Relaxed structures: R-3m Bi4Te3(10-14) on P42/mnm TiO2(100)

1 cell of Bi4Te3(10-14) on 5 of TiO2(100), with [1-210] along [010]; the film is strained by +3.0% and −2.2% in the plane and +0.1% along its normal. The learned potential PET-MAD placed the film on the substrate, for up to three pairs of terminations. DFT then relaxed up to 6 Å on each side of the interface, with the rest of the substrate held and the rest of the film rigid, and the same atoms of each slab alone.

The interface (28 Bi, 80 O, 21 Te and 40 Ti atoms), relaxed in r2SCAN+rVV10:
169
Lattice="0 4.5875 0 -14.787 0 0 0 0 57.6" pbc="T T F"
O -11.831 1.715 6.908
O -8.874 1.715 6.908
O -5.917 1.715 6.908
O -2.959 1.715 6.908
O -0.002 1.715 6.908
Ti -13.312 2.211 7.883
Ti -10.354 2.211 7.883
Ti -7.397 2.211 7.883
Ti -4.44 2.211 7.883
Ti -1.482 2.211 7.883
O -14.784 3.413 8.665
O -11.827 3.413 8.665
O -8.87 3.413 8.665
O -5.912 3.413 8.665
O -2.955 3.413 8.665
O -13.307 1.005 9.251
O -10.35 1.005 9.251
O -7.393 1.005 9.251
O -4.435 1.005 9.251
O -1.478 1.005 9.251
Ti -11.839 4.555 10.125
Ti -8.882 4.555 10.125
Ti -5.924 4.555 10.125
Ti -2.967 4.555 10.125
Ti -0.01 4.555 10.125
O -13.309 3.74 11.02
O -10.352 3.74 11.02
O -7.394 3.74 11.02
O -4.437 3.74 11.02
O -1.479 3.74 11.02
O -11.829 1.45 11.534
O -8.872 1.45 11.534
O -5.914 1.45 11.534
O -2.957 1.45 11.534
O 0 1.45 11.534
Ti -13.308 2.294 12.438
Ti -10.351 2.294 12.438
Ti -7.394 2.294 12.438
Ti -4.436 2.294 12.438
Ti -1.479 2.294 12.438
O -11.83 3.192 13.336
O -8.872 3.192 13.336
O -5.915 3.192 13.336
O -2.957 3.192 13.336
O 0 3.192 13.336
O -13.308 0.898 13.834
O -10.351 0.898 13.834
O -7.394 0.898 13.834
O -4.436 0.898 13.834
O -1.479 0.898 13.834
Ti -11.83 0 14.732
Ti -8.872 0 14.732
Ti -5.915 0 14.732
Ti -2.957 0 14.732
Ti 0 0 14.732
O -13.308 3.689 15.63
O -10.351 3.689 15.63
O -7.394 3.689 15.63
O -4.436 3.689 15.63
O -1.479 3.689 15.63
O -11.83 1.396 16.128
O -8.872 1.396 16.128
O -5.915 1.396 16.128
O -2.957 1.396 16.128
O 0 1.396 16.128
Ti -13.308 2.294 17.026
Ti -10.351 2.294 17.026
Ti -7.394 2.294 17.026
Ti -4.436 2.294 17.026
Ti -1.479 2.294 17.026
O -11.83 3.192 17.924
O -8.872 3.192 17.924
O -5.915 3.192 17.924
O -2.957 3.192 17.924
O 0 3.192 17.924
O -13.308 0.898 18.422
O -10.351 0.898 18.422
O -7.394 0.898 18.422
O -4.436 0.898 18.422
O -1.479 0.898 18.422
Ti -11.83 0 19.32
Ti -8.872 0 19.32
Ti -5.915 0 19.32
Ti -2.957 0 19.32
Ti 0 0 19.32
O -13.313 3.714 20.241
O -10.353 3.705 20.233
O -7.386 3.703 20.237
O -4.434 3.697 20.23
O -1.474 3.701 20.23
O -14.785 1.418 20.75
O -11.84 1.41 20.753
O -8.857 1.391 20.769
O -5.905 1.409 20.767
O -2.956 1.373 20.802
Ti -13.309 2.278 21.645
Ti -10.345 2.262 21.573
Ti -7.364 2.31 21.627
Ti -4.462 2.337 21.619
Ti -1.475 2.296 21.566
O -11.836 3.279 22.532
O -8.886 3.286 22.49
O -2.936 3.325 22.48
O -14.781 3.296 22.556
O -5.902 3.322 22.563
O -13.321 1.068 23.12
O -10.377 1.09 23.1
O -7.369 1.081 23.144
O -1.408 1.129 23.132
O -4.458 1.123 23.17
Ti -2.92 0.097 23.676
Ti -8.934 4.529 23.793
Ti -5.968 0 23.947
Ti -14.764 4.495 23.919
Ti -11.832 4.501 23.872
O -7.469 3.889 24.83
O -10.347 3.958 24.847
O -4.248 3.941 24.89
O -1.539 4.028 24.905
O -13.298 4.022 24.956
Bi -3.089 2.579 26.155
Te -5.841 1.459 26.611
Bi -7.816 3.608 27.239
Te -10.005 1.473 27.512
Bi -12.318 3.665 28.021
Te -14.289 1.425 28.568
Bi -2.446 3.699 28.979
Bi -4.383 1.404 29.711
Te -7.121 3.686 30.166
Bi -9.141 1.378 30.601
Te -11.443 3.7 30.933
Bi -13.661 1.411 31.689
Te -0.869 3.683 32.331
Bi -3.684 1.374 32.662
Bi -5.616 3.67 33.313
Te -8.425 1.365 33.645
Bi -10.418 3.643 34.278
Te -12.686 1.375 34.803
Bi -0.156 3.705 35.321
Te -2.152 1.389 35.963
Bi -4.966 3.668 36.294
Bi -6.899 1.376 36.945
Te -9.707 3.659 37.277
Bi -11.701 1.349 37.91
Te -13.968 3.668 38.434
Bi -1.438 1.411 38.953
Te -3.434 3.683 39.595
Bi -6.248 1.374 39.926
Bi -8.181 3.67 40.577
Te -10.989 1.365 40.909
Bi -12.983 3.643 41.542
Te -0.463 1.375 42.067
Bi -2.721 3.705 42.585
Te -4.716 1.389 43.227
Bi -7.531 3.668 43.558
Bi -9.463 1.376 44.209
Te -12.272 3.659 44.541
Bi -14.265 1.349 45.174
Te -1.748 3.658 45.759
Bi -4.014 1.367 46.227
Te -6.053 3.661 46.786
Bi -8.721 1.37 47.123
Bi -10.603 3.66 47.917
Te -13.627 1.347 48.206
Bi -0.818 3.637 48.656
Te -3.218 1.363 49.379
Bi -5.291 3.65 49.625
Te -7.449 1.372 50.665
Bi -9.431 3.654 50.691

The strained slab of R-3m Bi4Te3(10-14) alone (28 Bi and 21 Te atoms), relaxed in r2SCAN+rVV10:
49
Lattice="0 4.5875 0 -14.787 0 0 0 0 38.4" pbc="T T F"
Bi -3.667 3.693 6.921
Te -5.625 1.399 7.044
Bi -7.691 3.699 8.002
Te -9.779 1.4 8.236
Bi -12.119 3.7 8.979
Te -14.084 1.402 9.4
Bi -2.466 3.689 9.685
Bi -4.326 1.392 10.499
Te -6.998 3.695 10.837
Bi -9.026 1.395 11.402
Te -11.296 3.692 11.871
Bi -13.558 1.415 12.456
Te -0.767 3.687 13.098
Bi -3.581 1.379 13.429
Bi -5.513 3.674 14.08
Te -8.322 1.369 14.412
Bi -10.316 3.647 15.045
Te -12.583 1.379 15.57
Bi -0.053 3.709 16.088
Te -2.049 1.393 16.73
Bi -4.863 3.672 17.061
Bi -6.796 1.381 17.712
Te -9.604 3.663 18.044
Bi -11.598 1.353 18.677
Te -13.865 3.673 19.202
Bi -1.335 1.415 19.72
Te -3.331 3.687 20.362
Bi -6.146 1.379 20.693
Bi -8.078 3.674 21.344
Te -10.887 1.369 21.676
Bi -12.88 3.647 22.31
Te -0.36 1.379 22.834
Bi -2.618 3.709 23.352
Te -4.613 1.393 23.994
Bi -7.428 3.672 24.325
Bi -9.36 1.381 24.977
Te -12.169 3.663 25.308
Bi -14.162 1.353 25.942
Te -1.645 3.662 26.526
Bi -3.911 1.372 26.994
Te -5.95 3.665 27.553
Bi -8.618 1.374 27.89
Bi -10.5 3.665 28.684
Te -13.524 1.352 28.973
Bi -0.715 3.641 29.423
Te -3.115 1.367 30.146
Bi -5.188 3.654 30.392
Te -7.346 1.377 31.433
Bi -9.328 3.658 31.458
